Relaxed surfaces of HgCd4S5 (I-4)

Miller indices refer to the conventional cell with roughly a = 9.3 Å, c = 5.9 Å. A slab's termination, or an adsorbate's site, needn't be the most stable one. Unless it was free, the lattice is the bulk crystal's, which may come from another functional.

A (120) slab (20 Cd, 5 Hg and 25 S atoms), relaxed in r2SCAN+rVV10:
50
Lattice="5.86 0 0 0 20.7128 0 0 0 22.6978" pbc="T T F"
S 1.433 12.395 7.018
S 1.486 20.71 7.012
S 1.445 4.132 7.076
S 1.454 8.271 7.054
S 1.435 16.628 7.06
Cd 2.633 10.342 7.647
Hg 2.529 14.504 7.634
Cd 2.644 2.075 7.67
Cd 2.626 6.202 7.675
Cd 2.673 18.655 7.696
Cd 0.106 4.123 9.21
Cd 0.122 8.283 9.189
Cd 0.089 12.439 9.157
S 4.495 14.513 9.239
Cd 0.108 16.582 9.211
Hg 0.232 20.711 9.186
S 4.505 2.049 9.312
S 4.518 6.209 9.287
S 4.507 10.352 9.272
S 4.512 18.66 9.346
Hg 2.992 6.214 11.349
S 1.521 8.315 11.342
Cd 3.032 10.37 11.33
S 1.538 12.432 11.283
Cd 3.025 14.502 11.297
S 1.535 16.57 11.349
Cd 3.032 2.058 11.367
S 1.521 4.112 11.356
Cd 3.025 18.639 11.401
S 1.538 20.708 11.414
S 4.507 2.076 13.426
S 4.518 6.219 13.411
S 4.505 10.378 13.386
S 4.512 14.48 13.352
Cd 0.122 4.144 13.509
Cd 0.106 8.305 13.488
Hg 0.232 12.43 13.512
Cd 0.108 16.559 13.487
S 4.495 18.627 13.458
Cd 0.089 20.701 13.541
Cd 2.626 6.226 15.022
Cd 2.644 10.352 15.027
Cd 2.673 14.486 15.001
Cd 2.633 2.085 15.05
Hg 2.529 18.637 15.064
S 1.454 4.157 15.644
S 1.445 8.295 15.622
S 1.435 16.513 15.637
S 1.433 0.033 15.679
S 1.486 12.43 15.686

A (312) slab (20 Cd, 5 Hg and 25 S atoms), relaxed in r2SCAN+rVV10 with the first 10 atoms held:
50
Lattice="7.1754 0 0 2.3898 16.9134 0 0 0 22.6988" pbc="T T F"
Hg 0 0 11.35
S 7.176 2.557 11.35
Cd 4.783 3.38 11.345
S 2.381 9.296 11.333
S 7.174 12.685 11.35
Cd 4.786 13.528 11.347
S 4.8 16.061 11.35
S 4.773 5.913 11.366
Cd 2.388 6.766 11.354
Cd 7.173 10.153 11.352
S 4.815 5.95 6.985
S 7.252 2.587 7.064
S 2.467 9.354 7.063
S 7.278 12.706 7.056
S 4.837 16.157 7.057
Cd 5.09 3.591 7.642
Cd 0.276 0.217 7.684
Cd 2.676 6.985 7.658
Cd 7.473 10.331 7.676
Hg 5.166 13.798 7.661
Hg 5.877 6.692 9.137
Cd 1.161 3.366 9.199
Cd 3.561 10.139 9.195
Cd 8.355 13.483 9.206
Cd 5.93 16.903 9.206
S 3.562 2.529 9.291
S 1.162 5.902 9.303
S 5.944 9.269 9.312
S 3.579 12.674 9.291
S 8.312 16.026 9.289
S 3.573 2.522 13.4
S 1.158 5.896 13.401
S 5.947 9.295 13.403
S 3.566 12.66 13.399
S 8.314 16.028 13.405
Cd 1.18 3.352 13.498
Cd 5.944 6.761 13.487
Cd 8.344 13.487 13.495
Cd 5.93 16.902 13.512
Hg 3.482 10.081 13.558
Cd 0.293 0.19 15.018
Hg 5.157 3.649 15.024
Cd 2.675 6.971 15.039
Cd 5.095 13.742 15.036
Cd 7.46 10.369 15.054
S 7.274 2.565 15.637
S 4.855 6.009 15.641
S 7.255 12.741 15.643
S 4.841 16.111 15.638
S 2.425 9.33 15.712

A (211) slab (16 Cd, 4 Hg and 20 S atoms), relaxed in r2SCAN+rVV10 with the first 16 atoms held:
40
Lattice="7.1754 0 0 3.5862 10.3577 0 0 0 27.3995" pbc="T T F"
Cd 7.179 0.826 11.247
S 2.391 0.001 11.418
Cd 5.977 7.878 11.927
S 8.36 7.035 12.08
Cd 8.367 4.561 12.607
S 3.577 3.727 12.788
Cd 3.587 1.24 13.275
S 5.979 0.435 13.444
Hg 9.565 8.288 13.955
S 4.8 7.452 14.126
Cd 4.786 4.97 14.63
S 7.174 4.145 14.801
Cd 7.173 1.664 15.31
S 2.381 0.821 15.463
Cd 5.974 8.704 15.989
S 8.359 7.87 16.171
S 6.131 9.497 7.166
S 8.621 6.264 7.802
Hg 4.031 9.75 8.106
Cd 6.455 7.246 8.301
S 3.744 2.943 8.425
Cd 1.585 4.049 8.877
Cd 3.421 0.604 9.16
S 9.363 9.87 9.524
Cd 9.576 7.283 9.918
S 4.835 6.587 10.04
Hg 4.683 3.92 10.545
S 7.215 3.299 10.662
S 3.573 4.52 16.792
Cd 8.356 5.417 16.783
S 5.921 1.075 17.415
Hg 3.557 2.027 17.576
Cd 5.147 5.849 18.237
S 4.767 8.295 18.164
Cd 9.478 8.957 18.287
Cd 7.398 2.482 18.816
S 7.267 4.93 18.987
S 2.368 1.677 19.715
Cd 6.435 9.602 19.669
S 8.363 8.398 20.339

A (130) slab (32 Cd, 8 Hg and 40 S atoms), relaxed in r2SCAN+rVV10 with the first 30 atoms held:
80
Lattice="11.7199 0 0 2.93 14.6462 0 0 0 26.0969" pbc="T T F"
S 7.336 12.012 10.982
S 13.196 12.012 10.982
Cd 2.925 14.063 11.291
Cd 8.785 14.063 11.291
S 4.395 1.465 11.584
S 10.255 1.465 11.584
Cd 5.855 3.513 11.877
Cd 11.715 3.513 11.877
S 4.406 5.564 12.186
S 10.266 5.564 12.186
Cd 5.865 7.616 12.465
Cd 11.725 7.616 12.465
S 4.383 9.65 12.754
S 10.243 9.65 12.754
Hg 5.86 11.717 13.048
Hg 11.72 11.717 13.048
S 4.383 13.784 13.343
S 10.243 13.784 13.343
Cd 2.935 1.172 13.632
Cd 8.795 1.172 13.632
S 1.476 3.224 13.911
S 7.336 3.224 13.911
Cd 2.925 5.275 14.22
Cd 8.785 5.275 14.22
S 1.465 7.323 14.513
S 7.325 7.323 14.513
Cd 2.925 9.371 14.806
Cd 8.785 9.371 14.806
S 7.336 11.422 15.115
S 13.196 11.422 15.115
S 4.337 1.955 7.178
S 10.093 2.142 7.402
S 4.283 6.131 7.836
S 10.13 6.236 7.876
Cd 5.407 3.906 8.034
Hg 11.76 0.732 8.159
Cd 11.337 4.165 8.292
S 4.165 10.121 8.456
S 10.15 10.246 8.52
Cd 5.458 8.024 8.816
Cd 11.362 8.138 8.854
S 10.078 14.352 9.148
Cd 3.307 1.723 9.32
Cd 5.541 11.868 9.323
Cd 11.255 12.247 9.407
S 4.627 14.248 9.37
Cd 8.629 1.656 9.545
S 1.491 3.647 9.83
S 7.273 3.805 9.789
Hg 3.054 5.697 9.97
Hg 8.834 5.8 10.016
S 13.228 7.81 10.443
S 7.334 7.909 10.427
Cd 8.829 9.948 10.635
Cd 2.899 9.91 10.659
Cd 2.92 13.495 15.441
Cd 8.807 13.515 15.457
S 4.411 0.936 15.674
S 10.288 0.918 15.652
Hg 5.974 3.044 16.132
Hg 11.764 3.035 16.072
S 10.192 5.008 16.316
S 4.426 5.114 16.263
Cd 11.557 7.151 16.554
S 4.642 9.176 16.718
Cd 11.245 11.207 16.684
Cd 6.24 7.037 16.774
Cd 5.552 11.551 16.784
S 10.075 9.097 16.949
Cd 2.536 0.743 17.265
Cd 8.416 0.671 17.261
S 10.133 13.2 17.567
S 4.177 13.301 17.652
Cd 2.55 4.668 17.814
Hg 2.975 8.079 17.941
Cd 8.317 4.826 18.066
S 1.303 2.622 18.249
S 7.24 2.583 18.233
S 13.02 6.684 18.704
S 7.252 6.782 18.922
